Relaxed crystal structures

KLiCd3O4 (Cm), relaxed in r2SCAN:
{"group": "Cm", "cell": {"a": 11.82, "b": 3.609, "c": 8.622, "beta": 132.61}, "sites": [["K", "2a", 0, 0, 0], ["Li", "2a", 0.435, 0, 0.6577], ["Cd", "2a", 0.1826, 0, 0.8292], ["Cd", "2a", 0.6908, 0, 0.4815], ["Cd", "2a", 0.8728, 0, 0.2632], ["O", "2a", 0.2741, 0, 0.6806], ["O", "2a", 0.4511, 0, 0.1989], ["O", "2a", 0.6441, 0, 0.9367], ["O", "2a", 0.9066, 0, 0.5399]]}

LiTlO (R-3m), relaxed in r2SCAN:
{"group": "R-3m", "cell": {"a": 3.391, "c": 28.503}, "sites": [["Tl", "6c", 0, 0, 0.1013], ["O", "6c", 0, 0, 0.3778], ["Li", "6c", 0, 0, 0.3092]]}

LiTl4GaO4 (I-4), relaxed in r2SCAN:
{"group": "I-4", "cell": {"a": 8.637, "c": 5.084}, "sites": [["Li", "2a", 0, 0, 0], ["Ga", "2b", 0, 0, 0.5], ["Tl", "8g", 0.32, 0.1036, 0.0158], ["O", "8g", 0.0689, 0.1491, 0.2586]]}

LiTl2VO4 (I-4), relaxed in r2SCAN:
{"group": "I-4", "cell": {"a": 5.708, "c": 7.795}, "sites": [["V", "2a", 0, 0, 0], ["Li", "2c", 0, 0.5, 0.25], ["Tl", "2b", 0, 0, 0.5], ["Tl", "2d", 0, 0.5, 0.75], ["O", "8g", 0.1073, 0.2236, 0.1246]]}

LiAuO (I4/mmm), relaxed in r2SCAN:
{"group": "I4/mmm", "cell": {"a": 9.086, "c": 3.886}, "sites": [["Li", "8j", 0.1447, 0.5, 0], ["Au", "8h", 0.1632, 0.1632, 0], ["O", "8i", 0.3218, 0, 0]]}

Li2AgCuO2 (Fmmm), relaxed in r2SCAN:
{"group": "Fmmm", "cell": {"a": 11.812, "b": 13.046, "c": 3.79}, "sites": [["Li", "16o", 0.323, 0.1815, 0], ["Cu", "8h", 0, 0.1659, 0], ["Ag", "8g", 0.1506, 0, 0], ["O", "16o", 0.1542, 0.1622, 0]]}

NaLiCu2O2 (Imm2), relaxed in r2SCAN:
{"group": "Imm2", "cell": {"a": 8.67, "b": 8.252, "c": 4.52}, "sites": [["Li", "4c", 0.356, 0, 0.58], ["Na", "4d", 0, 0.3224, 0.5526], ["Cu", "8e", 0.1514, 0.158, 0.0402], ["O", "4c", 0.2964, 0, 0.0166], ["O", "4d", 0, 0.3142, 0.0525]]}

Li2HgO2 (I4/mmm), relaxed in r2SCAN:
{"group": "I4/mmm", "cell": {"a": 3.526, "c": 11.243}, "sites": [["Hg", "2a", 0, 0, 0], ["Li", "4d", 0, 0.5, 0.25], ["O", "4e", 0, 0, 0.1751]]}
